Relaxed structures from a DFT study of the Σ37 (743)[-111] symmetric tilt grain boundary in CsCl-type NiAl

They can include metastable forms and reference structures, such as a clean host or a free molecule. Learned potentials proposed many of the starting structures, and made any amorphous part.

One form of the boundary (70 Al and 70 Ni atoms), relaxed in r2SCAN:
140
Lattice="4.9602 0 0 1.6534 14.223 0 0 0 23.6199" pbc="T T T"
Ni 0.915 6.062 0.299
Al 3.367 6.054 0.301
Al 3.378 2.01 0.648
Ni 0.916 2.01 0.653
Ni 2.361 12.178 0.761
Al 4.845 12.179 0.757
Ni 2.342 8.138 1.101
Al 4.841 8.161 1.058
Ni 2.65 4.129 1.701
Al 5.106 4.125 1.724
Ni 2.485 0.099 1.875
Al 4.965 0.098 1.875
Al 1.486 10.251 2.009
Ni 3.942 10.26 2.008
Ni 4.213 6.208 2.623
Al 1.718 6.188 2.675
Al 1.748 2.228 3.008
Ni 4.229 2.222 2.996
Al 3.256 12.401 3.085
Ni 5.729 12.399 3.083
Al 3.192 8.311 3.348
Ni 5.631 8.289 3.373
Ni 0.942 4.318 4.117
Al 3.421 4.306 4.087
Ni 0.848 0.287 4.188
Al 3.342 0.299 4.211
Ni 2.375 10.453 4.247
Al 4.877 10.463 4.28
Ni 2.596 6.367 5.105
Al 5.031 6.372 5.117
Ni 2.546 2.39 5.429
Al 5.022 2.374 5.382
Al 1.656 12.558 5.397
Ni 4.158 12.578 5.428
Al 1.598 8.525 5.547
Ni 4.046 8.55 5.524
Al 1.687 0.374 6.474
Ni 4.197 0.365 6.52
Al 1.722 4.483 6.472
Ni 4.227 4.465 6.489
Al 3.283 10.614 6.474
Ni 5.801 10.593 6.51
Ni 2.503 8.646 7.694
Al 4.97 8.62 7.679
Ni 0.891 2.373 7.787
Al 3.382 2.38 7.789
Ni 2.474 12.582 7.775
Al 4.959 12.556 7.778
Al 3.386 6.373 7.903
Ni 0.925 6.35 8.131
Al 3.282 10.5 9.041
Ni 5.8 10.495 9.001
Al 1.702 0.288 9.096
Ni 4.211 0.293 9.05
Ni 4.313 4.343 9.108
Al 1.806 4.306 9.185
Al 1.612 8.33 9.844
Ni 4.078 8.312 9.833
Al 1.646 12.434 10.145
Ni 4.142 12.444 10.123
Ni 2.607 2.245 10.173
Al 5.07 2.245 10.208
Ni 2.616 6.214 10.483
Al 5.07 6.211 10.536
Al 4.86 10.279 11.21
Ni 2.339 10.284 11.253
Ni 0.856 0.123 11.378
Al 3.351 0.134 11.357
Ni 1.009 4.144 11.506
Al 3.481 4.152 11.495
Al 3.246 8.169 12.111
Ni 5.698 8.161 12.109
Al 3.236 12.213 12.458
Ni 5.697 12.214 12.463
Al 1.769 2.044 12.567
Ni 4.253 2.045 12.571
Al 1.772 6.062 12.868
Ni 4.272 6.085 12.911
Al 1.508 10.098 13.534
Ni 3.963 10.094 13.511
Al 1.649 14.125 13.685
Ni 4.129 14.124 13.685
Ni 2.671 3.963 13.818
Al 5.128 3.972 13.819
Ni 2.401 8.015 14.433
Al 4.895 8.035 14.485
Ni 2.385 12.001 14.806
Al 4.866 11.995 14.818
Ni 0.885 1.824 14.893
Al 3.357 1.822 14.895
Ni 0.983 5.934 15.183
Al 3.421 5.912 15.158
Al 3.192 9.917 15.897
Ni 5.671 9.905 15.927
Al 3.272 13.924 16.021
Ni 5.765 13.936 15.998
Al 1.736 3.76 16.09
Ni 4.238 3.77 16.057
Al 1.583 7.851 16.927
Ni 4.017 7.856 16.915
Ni 2.456 1.645 17.238
Al 4.958 1.665 17.207
Al 1.591 11.849 17.192
Ni 4.068 11.833 17.239
Ni 2.568 5.673 17.334
Al 5.015 5.698 17.357
Ni 0.813 3.63 18.32
Al 3.33 3.609 18.283
Al 4.891 9.74 18.282
Ni 2.386 9.758 18.299
Al 4.927 13.849 18.284
Ni 2.416 13.858 18.33
Al 1.644 5.603 19.488
Ni 4.111 5.577 19.504
Ni 4.139 1.641 19.585
Al 1.654 1.667 19.588
Al 3.231 11.843 19.599
Ni 5.723 11.85 19.597
Al 3.227 7.85 19.713
Ni 5.688 7.873 19.941
Ni 0.813 3.728 20.811
Al 3.331 3.723 20.851
Ni 2.3 9.88 20.918
Ni 2.403 13.93 20.86
Al 4.911 13.935 20.906
Al 4.807 9.917 20.995
Ni 2.535 5.911 21.643
Al 5.001 5.893 21.654
Ni 2.472 1.779 21.933
Al 4.968 1.789 21.955
Al 1.544 11.978 22.018
Ni 4.007 11.978 21.983
Al 1.544 8.012 22.346
Ni 3.997 8.009 22.293
Al 1.753 3.944 23.019
Ni 4.275 3.939 23.063
Al 3.263 14.089 23.167
Ni 5.757 14.1 23.188
Al 3.132 10.071 23.305
Ni 5.605 10.079 23.316

One form of the boundary (70 Al and 70 Ni atoms), relaxed in r2SCAN:
140
Lattice="4.9602 0 0 1.6534 14.223 0 0 0 23.6194" pbc="T T T"
Al 3.474 11.084 0.302
Ni 5.978 11.075 0.303
Ni 0.822 7.013 0.436
Al 3.302 7.013 0.436
Ni 0.656 2.982 0.61
Al 3.161 2.986 0.587
Ni 2.618 13.197 1.21
Al 5.079 13.173 1.252
Ni 2.599 9.157 1.55
Al 5.076 9.156 1.554
Ni 2.39 5.102 1.658
Al 4.889 5.102 1.663
Ni 2.391 1.05 2.012
Al 4.899 1.057 2.01
Al 1.827 11.264 2.626
Ni 4.315 11.255 2.615
Ni 4.163 7.235 2.743
Al 1.697 7.246 2.763
Al 1.553 3.168 2.911
Ni 3.992 3.172 2.868
Al 3.416 13.323 3.585
Ni 5.923 13.326 3.638
Al 3.416 9.357 3.913
Ni 5.913 9.357 3.948
Ni 0.834 5.333 3.998
Al 3.299 5.323 3.976
Ni 0.771 1.2 4.289
Al 3.265 1.219 4.277
Al 5.112 11.418 4.936
Al 5.009 7.399 5.025
Ni 2.659 11.455 5.013
Ni 2.493 3.383 5.119
Al 4.935 3.389 5.08
Ni 2.557 7.404 5.07
Ni 4.231 13.462 5.991
Al 1.732 13.485 6.218
Al 1.652 5.444 6.343
Ni 4.128 5.471 6.346
Al 1.728 9.491 6.332
Ni 4.197 9.485 6.334
Al 1.663 1.509 6.442
Ni 4.156 1.535 6.427
Ni 2.494 3.482 7.611
Al 4.937 3.503 7.647
Ni 2.544 7.476 7.601
Al 4.994 7.486 7.647
Ni 2.574 11.577 7.632
Al 5.029 11.594 7.649
Ni 0.739 1.438 8.597
Al 3.252 1.414 8.573
Al 3.309 5.447 8.724
Ni 0.851 5.466 8.693
Al 3.369 9.486 8.739
Ni 5.853 9.501 8.692
Al 3.377 13.483 9.003
Ni 5.903 13.478 9.016
Al 1.571 3.351 9.841
Ni 4.029 3.342 9.874
Al 1.688 7.41 9.91
Ni 4.156 7.399 9.933
Al 1.768 11.418 10.034
Ni 4.249 11.43 10.003
Ni 2.324 1.177 10.748
Al 4.846 1.2 10.773
Ni 2.422 5.288 11.037
Al 4.91 5.289 11.036
Ni 2.576 9.333 11.124
Al 5.055 9.34 11.112
Al 5.026 13.3 11.446
Ni 2.56 13.319 11.498
Ni 0.636 3.148 12.113
Al 3.139 3.139 12.112
Al 3.312 7.21 12.246
Ni 5.792 7.21 12.245
Al 3.453 11.237 12.397
Ni 5.958 11.241 12.419
Ni 3.995 1.026 13.02
Al 1.535 1.05 13.062
Al 1.538 5.067 13.364
Ni 4.014 5.066 13.359
Al 1.725 9.121 13.473
Ni 4.224 9.121 13.468
Al 1.714 13.166 13.82
Ni 4.223 13.173 13.821
Ni 2.298 2.968 14.425
Al 4.786 2.959 14.436
Ni 2.451 6.988 14.553
Al 4.917 6.977 14.573
Ni 2.622 11.051 14.678
Al 5.061 11.055 14.721
Ni 0.691 0.897 15.448
Al 3.198 0.9 15.395
Al 3.198 4.866 15.723
Ni 0.7 4.866 15.758
Al 3.315 8.9 15.786
Ni 5.779 8.89 15.808
Al 3.349 13.004 16.087
Ni 5.843 13.023 16.098
Al 1.501 2.805 16.746
Ni 3.954 2.768 16.823
Al 1.605 6.824 16.835
Ni 4.056 6.819 16.88
Al 1.678 10.834 16.89
Ni 4.12 10.84 16.929
Ni 2.382 0.761 17.801
Al 4.882 0.738 18.028
Ni 2.416 4.738 18.143
Al 4.885 4.732 18.142
Ni 2.486 8.752 18.155
Al 4.961 8.779 18.152
Ni 2.458 12.689 18.237
Al 4.951 12.714 18.252
Ni 4.039 2.647 19.441
Ni 4.07 6.747 19.41
Ni 4.119 10.741 19.421
Al 1.584 2.629 19.458
Al 1.62 6.737 19.456
Al 1.677 10.72 19.457
Al 3.362 12.809 20.383
Ni 5.875 12.785 20.406
Ni 0.761 4.722 20.502
Al 3.245 4.737 20.549
Al 3.305 8.776 20.534
Ni 5.762 8.757 20.503
Ni 0.711 0.745 20.826
Al 3.236 0.74 20.813
Ni 2.458 6.824 21.742
Al 4.925 6.813 21.719
Ni 2.585 10.882 21.683
Al 5.043 10.872 21.651
Ni 2.364 2.793 21.813
Al 4.845 2.805 21.844
Al 1.768 13.023 22.583
Ni 4.289 13.046 22.557
Al 1.704 8.934 22.845
Ni 4.192 8.935 22.847
Al 1.559 4.883 22.922
Ni 4.038 4.89 22.934
Al 1.588 0.923 23.256
Ni 4.054 0.904 23.308

One form of the boundary (76 Al and 76 Ni atoms), relaxed in r2SCAN:
152
Lattice="4.9602 0 0 1.6534 14.223 0 0 0 25.679" pbc="T T T"
Ni 1.774 12.314 0.073
Al 4.237 12.298 0.072
Ni 1.697 8.295 0.344
Al 4.18 8.295 0.321
Ni 1.465 4.206 0.481
Al 3.969 4.184 0.466
Ni 1.651 0.133 1
Al 4.125 0.135 1.005
Ni 3.424 10.418 1.417
Al 5.892 10.421 1.433
Al 0.809 6.366 1.547
Ni 3.289 6.363 1.537
Al 0.677 2.248 1.765
Ni 3.124 2.206 1.813
Al 2.566 12.474 2.482
Ni 5.046 12.499 2.512
Ni 4.998 8.483 2.636
Al 2.41 4.412 2.728
Ni 4.868 4.41 2.694
Al 2.534 8.5 2.659
Ni 0.052 0.333 3.355
Al 2.491 0.326 3.494
Al 4.156 6.523 3.845
Al 4.188 10.581 3.82
Ni 1.534 2.495 3.95
Ni 1.699 6.543 3.876
Ni 1.707 10.606 3.874
Al 4.059 2.461 3.993
Ni 3.337 4.547 4.95
Al 0.815 4.572 4.912
Al 5.832 8.575 4.91
Ni 3.362 12.68 4.926
Al 5.823 12.722 4.893
Ni 3.385 8.564 4.954
Al 2.462 2.575 6.115
Ni 4.952 2.625 6.143
Al 2.512 6.52 6.209
Ni 4.989 6.554 6.208
Al 2.554 10.585 6.222
Ni 5.022 10.569 6.224
Al 0.843 0.344 6.409
Ni 3.336 0.314 6.651
Ni 3.354 4.456 7.431
Al 0.834 4.459 7.474
Ni 3.43 8.484 7.469
Al 5.879 8.483 7.524
Ni 3.453 12.526 7.587
Al 5.909 12.495 7.642
Ni 1.559 2.231 8.273
Al 4.057 2.261 8.285
Ni 1.715 6.409 8.544
Al 4.175 6.399 8.562
Ni 1.8 10.446 8.599
Al 4.26 10.434 8.651
Ni 0.062 0.152 9.02
Al 2.525 0.157 9.053
Al 2.404 4.212 9.628
Ni 4.847 4.22 9.67
Al 2.581 8.337 9.77
Ni 5.045 8.316 9.795
Al 2.627 12.322 9.991
Ni 5.111 12.326 9.988
Al 0.724 2.082 10.562
Ni 3.175 2.072 10.559
Al 0.809 6.163 10.855
Ni 3.279 6.175 10.863
Ni 3.5 10.244 11.025
Al 5.96 10.244 11.003
Al 4.168 0.004 11.44
Ni 1.69 0.011 11.462
Ni 1.492 4.013 11.897
Al 4.001 4.009 11.929
Ni 1.717 8.091 12.069
Al 4.198 8.091 12.092
Ni 1.843 12.163 12.341
Al 4.294 12.152 12.349
Al 2.377 1.925 12.912
Ni 4.84 1.909 12.912
Al 2.434 5.928 13.16
Ni 4.916 5.928 13.184
Al 2.644 10.039 13.306
Ni 5.149 10.017 13.32
Al 2.489 14.088 13.845
Ni 4.963 14.09 13.84
Al 0.722 3.802 14.272
Ni 3.19 3.805 14.256
Ni 3.325 7.86 14.377
Al 5.804 7.857 14.387
Al 5.937 11.975 14.604
Ni 3.49 12.017 14.653
Al 4.048 1.749 15.322
Ni 1.568 1.724 15.352
Ni 1.616 5.74 15.475
Al 4.08 5.723 15.499
Ni 1.745 9.813 15.533
Al 4.204 9.811 15.568
Ni 6.561 13.89 16.194
Al 4.123 13.897 16.333
Al 2.426 3.642 16.66
Ni 4.907 3.617 16.713
Al 2.458 7.7 16.685
Ni 4.914 7.68 16.716
Ni 5.08 11.728 16.789
Al 2.555 11.762 16.832
Al 0.79 1.501 17.732
Al 0.781 5.648 17.75
Ni 3.251 1.544 17.766
Ni 3.229 5.659 17.793
Ni 3.277 9.676 17.789
Al 5.799 9.651 17.752
Ni 1.624 7.669 19.047
Al 4.101 7.703 19.048
Ni 1.661 11.598 18.983
Al 4.152 11.648 18.955
Al 4.059 3.638 19.062
Ni 1.592 3.654 19.064
Al 5.77 13.879 19.248
Ni 3.278 13.909 19.49
Ni 3.184 5.739 20.309
Ni 3.26 9.767 20.27
Al 5.78 9.764 20.314
Ni 3.16 1.697 20.426
Al 0.734 5.74 20.363
Al 0.705 1.728 20.482
Al 2.556 11.962 21.124
Ni 5.055 11.992 21.113
Ni 4.814 3.777 21.438
Al 2.439 7.824 21.402
Ni 4.898 7.814 21.383
Al 2.354 3.789 21.491
Al 4.088 14.066 21.893
Ni 6.552 14.071 21.86
Ni 1.767 10.003 22.51
Al 4.21 10.011 22.467
Ni 1.568 5.907 22.635
Al 4.032 5.886 22.61
Ni 1.502 1.897 22.827
Al 3.987 1.901 22.83
Al 5.889 12.141 23.401
Ni 3.439 12.151 23.398
Ni 3.334 8.048 23.702
Al 5.804 8.06 23.694
Al 0.653 3.979 23.843
Ni 3.114 3.98 23.864
Al 2.445 14.22 24.279
Ni 4.924 14.212 24.302
Ni 5.122 10.21 24.736
Al 2.613 10.214 24.769
Al 2.415 6.132 24.931
Ni 4.897 6.132 24.908
Al 2.319 2.071 25.189
Ni 4.77 2.06 25.18

One form of the boundary (76 Al and 76 Ni atoms), relaxed in r2SCAN:
152
Lattice="4.9602 0 0 1.6534 14.223 0 0 0 25.7579" pbc="T T T"
Al 3.199 8.206 0.227
Ni 5.679 8.192 0.225
Ni 0.498 4.116 0.394
Al 2.994 4.107 0.394
Ni 0.604 0.067 0.82
Al 3.084 0.066 0.816
Ni 2.433 10.334 1.269
Al 4.908 10.335 1.28
Ni 2.297 6.253 1.411
Al 4.789 6.27 1.442
Ni 2.112 2.153 1.705
Al 4.604 2.183 1.652
Al 1.567 12.399 2.294
Ni 4.063 12.421 2.395
Al 1.59 8.415 2.55
Ni 4.09 8.421 2.595
Al 1.416 4.327 2.688
Ni 3.896 4.334 2.691
Ni 3.932 0.257 3.111
Al 1.451 0.241 3.22
Al 3.231 10.498 3.589
Ni 5.746 10.501 3.604
Al 3.18 6.478 3.652
Ni 5.691 6.456 3.699
Ni 0.398 2.389 3.83
Al 2.89 2.398 3.983
Al 4.935 12.561 4.817
Ni 2.51 8.552 4.939
Al 5.002 8.555 4.935
Ni 2.456 12.592 4.879
Al 4.91 4.487 5.003
Ni 2.438 4.641 4.951
Al 4.76 0.633 5.407
Ni 1.264 2.568 6.034
Ni 3.683 2.587 6.114
Ni 1.02 6.547 6.181
Al 3.478 6.566 6.239
Al 3.46 10.613 6.246
Ni 5.965 10.639 6.193
Al 2.22 0.514 6.631
Al 1.856 4.501 7.27
Ni 4.323 4.586 7.334
Al 1.821 8.552 7.326
Ni 4.315 8.572 7.29
Al 1.842 12.663 7.406
Ni 4.329 12.551 7.49
Al 5.083 2.331 8.106
Ni 2.579 2.383 8.273
Ni 2.64 6.482 8.506
Al 5.147 6.486 8.485
Ni 2.7 10.513 8.554
Al 5.202 10.493 8.563
Ni 1.104 0.211 8.977
Al 3.564 0.231 9.001
Ni 0.913 4.294 9.529
Al 3.406 4.318 9.547
Ni 1.08 8.405 9.704
Al 3.548 8.412 9.68
Al 3.614 12.376 9.909
Ni 6.116 12.39 9.881
Ni 4.217 2.162 10.418
Al 1.747 2.175 10.477
Al 1.789 6.245 10.794
Ni 4.263 6.256 10.772
Al 1.964 10.307 10.947
Ni 4.462 10.309 10.941
Al 0.224 0.074 11.336
Ni 2.704 0.079 11.354
Ni 2.528 4.103 11.844
Al 5.025 4.105 11.817
Ni 2.724 8.17 12.036
Al 5.193 8.18 12.007
Ni 2.83 12.216 12.254
Al 5.287 12.218 12.26
Ni 0.899 1.995 12.767
Al 3.399 2.003 12.794
Ni 0.935 6.031 13.104
Al 3.415 6.017 13.106
Al 3.619 10.116 13.273
Ni 6.115 10.107 13.273
Al 3.53 14.157 13.695
Ni 6.009 14.156 13.699
Ni 4.181 3.889 14.148
Al 1.705 3.888 14.159
Al 1.825 7.953 14.321
Ni 4.316 7.97 14.29
Al 2.009 12.04 14.531
Ni 4.502 12.07 14.584
Al 5.047 1.824 15.173
Ni 2.55 1.802 15.274
Al 5.024 5.808 15.429
Ni 2.523 5.802 15.474
Ni 2.718 9.89 15.57
Al 5.198 9.896 15.567
Ni 2.681 13.966 15.99
Al 5.163 13.982 16.099
Ni 0.868 3.722 16.483
Al 3.383 3.725 16.468
Al 3.434 7.745 16.531
Ni 0.922 7.767 16.578
Ni 6.216 11.834 16.709
Al 3.724 11.825 16.862
Al 1.679 1.662 17.696
Ni 4.157 1.631 17.758
Al 1.611 5.668 17.814
Ni 4.104 5.671 17.818
Ni 4.176 9.582 17.83
Al 1.703 9.736 17.882
Al 1.853 13.59 18.286
Ni 5.35 11.655 18.913
Ni 2.93 11.636 18.993
Ni 0.649 3.584 19.072
Al 3.154 3.61 19.125
Al 3.135 7.657 19.118
Ni 5.593 7.676 19.06
Al 4.394 13.709 19.51
Al 4.758 9.722 20.149
Ni 2.299 5.651 20.169
Al 4.793 5.671 20.205
Ni 2.29 9.637 20.213
Al 4.772 1.56 20.285
Ni 2.285 1.672 20.369
Al 1.531 11.892 20.985
Ni 4.035 11.84 21.152
Al 1.412 3.731 21.442
Ni 3.914 3.71 21.433
Al 1.466 7.737 21.364
Ni 3.973 7.742 21.385
Al 3.05 13.992 21.879
Ni 5.509 14.012 21.856
Al 3.207 9.905 22.426
Ni 5.7 9.929 22.408
Al 3.066 5.811 22.559
Ni 5.534 5.818 22.583
Ni 0.497 1.833 22.76
Al 3 1.847 22.788
Ni 2.397 12.061 23.297
Al 4.867 12.048 23.356
Ni 2.35 7.967 23.651
Al 4.825 7.978 23.673
Ni 2.151 3.914 23.82
Al 4.649 3.916 23.826
Ni 3.91 14.144 24.233
Al 6.39 14.149 24.215
Al 1.589 10.118 24.696
Ni 4.085 10.12 24.722
Al 1.42 6.043 24.886
Ni 3.89 6.053 24.915
Al 1.326 2.005 25.139
Ni 3.784 2.007 25.133
Ni 5.715 12.228 25.646
Al 3.215 12.22 25.673

The cleaved cell (70 Al and 70 Ni atoms), relaxed in r2SCAN:
140
Lattice="4.9602 0 0 1.6534 14.223 0 0 0 36.6199" pbc="T T F"
Al 4.969 8.501 6.5
Ni 2.441 8.454 6.662
Al 4.94 12.534 6.837
Ni 2.408 12.546 7.019
Al 3.413 6.374 7.251
Ni 0.93 6.451 7.467
Al 3.299 10.437 7.666
Ni 5.796 10.423 7.809
Al 1.72 0.274 7.959
Ni 4.191 0.152 8.149
Al 1.837 4.285 8.187
Ni 4.328 4.418 8.351
Al 1.666 8.338 8.836
Ni 4.138 8.356 8.814
Al 5.097 2.2 9.128
Ni 2.655 2.179 9.225
Al 1.624 12.319 9.188
Ni 4.093 12.306 9.154
Ni 2.64 6.244 9.668
Al 5.096 6.244 9.682
Ni 2.471 10.233 10.147
Al 4.942 10.237 10.142
Ni 0.878 0.071 10.346
Al 3.342 0.042 10.363
Ni 1.029 4.082 10.539
Al 3.487 4.095 10.557
Al 3.326 8.158 11.144
Ni 5.796 8.158 11.15
Ni 5.705 12.137 11.485
Al 3.253 12.152 11.469
Al 1.783 1.978 11.557
Ni 4.269 1.971 11.558
Al 1.799 6.034 11.936
Ni 4.294 6.054 11.958
Al 1.595 10.067 12.517
Ni 4.056 10.061 12.529
Al 1.672 14.065 12.675
Ni 4.146 14.068 12.697
Ni 2.665 3.898 12.839
Al 5.135 3.915 12.827
Ni 2.449 8.003 13.489
Al 4.944 8.007 13.522
Ni 2.426 11.964 13.817
Al 4.91 11.952 13.845
Ni 0.9 1.778 13.871
Al 3.377 1.764 13.895
Ni 1 5.892 14.188
Al 3.443 5.872 14.174
Al 3.242 9.887 14.934
Ni 5.725 9.868 14.952
Al 3.311 13.888 15.033
Ni 5.806 13.898 15.01
Al 1.752 3.704 15.091
Ni 4.251 3.712 15.053
Al 1.614 7.821 15.999
Ni 4.047 7.819 15.952
Ni 2.502 1.608 16.25
Al 4.999 1.633 16.209
Al 1.639 11.815 16.218
Ni 2.577 5.623 16.323
Al 5.03 5.647 16.344
Ni 4.114 11.798 16.271
Ni 0.867 3.612 17.32
Al 3.379 3.584 17.279
Al 4.925 9.719 17.326
Ni 2.465 13.831 17.34
Al 4.977 13.822 17.301
Ni 2.422 9.735 17.378
Al 1.657 5.63 18.475
Ni 4.124 5.581 18.489
Al 1.659 1.649 18.582
Ni 4.146 1.635 18.586
Al 3.282 11.837 18.639
Ni 5.778 11.846 18.632
Al 3.293 7.863 18.837
Ni 5.763 7.906 18.988
Ni 0.735 3.734 19.768
Al 3.26 3.739 19.827
Ni 2.403 13.93 19.869
Al 4.91 13.934 19.924
Ni 2.368 9.912 20.011
Al 4.877 9.934 20.065
Al 5.011 5.941 20.637
Ni 2.556 5.964 20.627
Ni 2.417 1.787 20.913
Al 4.917 1.795 20.938
Ni 4.046 11.985 21.033
Al 1.579 11.999 21.085
Al 1.605 8.046 21.431
Ni 4.071 8.045 21.4
Al 1.67 3.985 21.972
Ni 4.182 3.983 22.012
Al 3.243 14.091 22.184
Ni 5.743 14.101 22.208
Al 3.191 10.112 22.404
Ni 5.67 10.111 22.413
Ni 0.887 6.135 22.913
Al 3.346 6.123 22.92
Ni 0.807 2.025 23.229
Al 3.281 2.018 23.212
Ni 2.369 12.204 23.488
Al 4.858 12.195 23.463
Ni 2.404 8.212 23.828
Al 4.897 8.211 23.814
Ni 2.54 4.17 24.238
Al 5.012 4.18 24.272
Ni 2.433 0.087 24.505
Al 4.917 0.099 24.519
Ni 3.98 10.291 24.741
Al 1.524 10.292 24.784
Al 1.686 6.289 25.246
Ni 4.178 6.294 25.255
Al 1.629 2.228 25.515
Ni 4.099 2.223 25.504
Al 3.24 12.406 25.828
Ni 5.729 12.412 25.836
Al 3.245 8.385 26.164
Ni 5.736 8.353 26.197
Ni 0.88 4.391 26.581
Al 3.332 4.369 26.555
Al 3.266 0.296 26.828
Ni 0.803 0.276 26.853
Ni 2.351 10.506 27.086
Al 4.844 10.501 27.055
Ni 2.518 6.467 27.598
Al 4.962 6.469 27.692
Ni 2.435 2.421 27.784
Al 4.929 2.416 27.765
Ni 4.101 12.634 28.163
Al 1.594 12.619 28.285
Ni 4.084 8.64 28.38
Al 1.615 8.537 28.587
Ni 4.139 4.442 28.792
Ni 4.097 0.569 29.048
Al 1.663 4.578 28.97
Al 1.618 0.47 29.248
Ni 5.641 10.619 29.225
Al 3.211 10.666 29.397
Ni 0.731 2.585 29.93
Al 3.252 2.588 30.12

The cleaved cell (70 Al and 70 Ni atoms), relaxed in r2SCAN:
140
Lattice="4.9602 0 0 1.6534 14.223 0 0 0 36.6199" pbc="T T F"
Al 4.94 8.545 5.789
Ni 2.41 8.506 5.958
Al 3.38 6.391 6.524
Ni 0.895 6.452 6.734
Al 3.267 10.489 6.958
Ni 5.738 10.392 7.174
Al 1.793 4.287 7.446
Ni 4.279 4.377 7.613
Al 1.628 8.342 8.106
Ni 4.095 8.329 8.106
Al 1.667 12.371 8.24
Al 5.105 2.178 8.429
Ni 4.142 12.239 8.402
Ni 2.639 2.308 8.585
Ni 2.599 6.248 8.942
Al 5.059 6.233 8.936
Al 3.373 0.075 9.394
Ni 2.433 10.244 9.419
Al 4.915 10.236 9.411
Ni 0.93 0.053 9.494
Ni 1.013 4.134 9.842
Al 3.478 4.119 9.844
Al 3.294 8.161 10.409
Ni 5.768 8.156 10.408
Ni 5.759 12.186 10.637
Al 3.287 12.178 10.651
Ni 4.255 1.94 10.787
Al 1.77 1.959 10.799
Al 1.78 6.047 11.22
Ni 4.287 6.049 11.219
Al 1.57 10.088 11.748
Ni 4.024 10.079 11.758
Al 1.713 14.083 11.846
Ni 4.201 14.068 11.886
Ni 2.638 3.895 12.102
Al 5.109 3.902 12.096
Ni 2.41 8.019 12.745
Al 4.911 8.022 12.759
Ni 2.44 11.988 12.997
Al 4.928 11.966 13.039
Ni 0.902 1.775 13.114
Al 3.382 1.768 13.126
Al 3.411 5.884 13.435
Ni 0.958 5.913 13.466
Al 3.232 9.908 14.156
Ni 5.712 9.884 14.181
Al 3.338 13.886 14.236
Ni 5.839 13.903 14.197
Ni 4.222 3.729 14.314
Al 1.727 3.711 14.351
Ni 4.036 7.821 15.144
Al 1.603 7.827 15.218
Al 4.998 1.632 15.442
Al 1.653 11.818 15.423
Ni 2.498 1.605 15.475
Ni 4.133 11.79 15.495
Ni 2.562 5.629 15.59
Al 5.009 5.662 15.622
Al 3.35 3.577 16.533
Ni 2.499 13.818 16.549
Al 5.007 13.817 16.504
Ni 0.833 3.612 16.578
Ni 2.419 9.727 16.595
Al 4.924 9.704 16.554
Al 1.656 5.609 17.744
Al 1.649 1.638 17.809
Ni 4.136 1.622 17.817
Ni 4.124 5.559 17.765
Ni 5.769 11.829 17.848
Al 3.273 11.815 17.853
Al 3.291 7.843 18.056
Ni 5.76 7.883 18.259
Ni 0.753 3.709 19.033
Al 3.274 3.717 19.084
Ni 2.359 13.911 19.079
Al 4.869 13.911 19.128
Ni 2.369 9.886 19.235
Al 4.874 9.913 19.3
Ni 2.571 5.943 19.893
Al 5.028 5.915 19.906
Ni 2.405 1.762 20.144
Al 4.905 1.771 20.171
Ni 4.009 11.96 20.239
Al 1.549 11.968 20.292
Ni 4.09 8.027 20.643
Al 1.623 8.024 20.685
Al 1.694 3.967 21.23
Ni 4.209 3.953 21.272
Al 3.202 14.063 21.386
Ni 5.693 14.078 21.406
Al 3.197 10.08 21.643
Ni 5.677 10.079 21.659
Ni 0.931 6.113 22.176
Al 3.383 6.102 22.181
Ni 0.813 2.011 22.464
Al 3.283 2.003 22.45
Ni 2.331 12.159 22.668
Al 4.823 12.162 22.656
Ni 2.449 8.183 23.097
Al 4.932 8.182 23.075
Ni 2.575 4.155 23.493
Al 5.042 4.173 23.532
Ni 2.38 0.072 23.687
Al 4.871 0.068 23.691
Al 1.544 10.25 24.032
Ni 4.004 10.26 24.001
Al 1.717 6.266 24.527
Ni 4.21 6.278 24.521
Al 1.653 2.238 24.759
Ni 4.122 2.231 24.752
Al 3.196 12.363 24.991
Ni 5.659 12.352 24.993
Al 3.282 8.343 25.45
Ni 5.764 8.321 25.481
Al 3.351 4.366 25.829
Ni 0.887 4.382 25.858
Ni 0.764 0.275 25.955
Al 3.243 0.27 25.96
Ni 2.402 10.45 26.347
Al 4.881 10.462 26.34
Ni 2.523 6.446 26.906
Al 4.974 2.405 27.031
Al 4.97 6.453 27.007
Ni 2.497 2.405 27.079
Al 1.585 12.557 27.286
Ni 4.062 12.577 27.32
Ni 4.108 8.669 27.689
Al 1.63 8.566 27.865
Ni 4.148 4.374 28.089
Al 1.632 0.454 28.213
Ni 4.117 0.451 28.162
Al 1.666 4.486 28.24
Ni 5.695 10.733 28.582
Al 3.217 10.687 28.778
Ni 0.792 2.401 29.299
Al 3.298 2.517 29.471
Ni 2.404 12.898 29.517
Al 4.912 12.783 29.706
Ni 4.324 0.596 30.53
Al 1.816 0.617 30.831
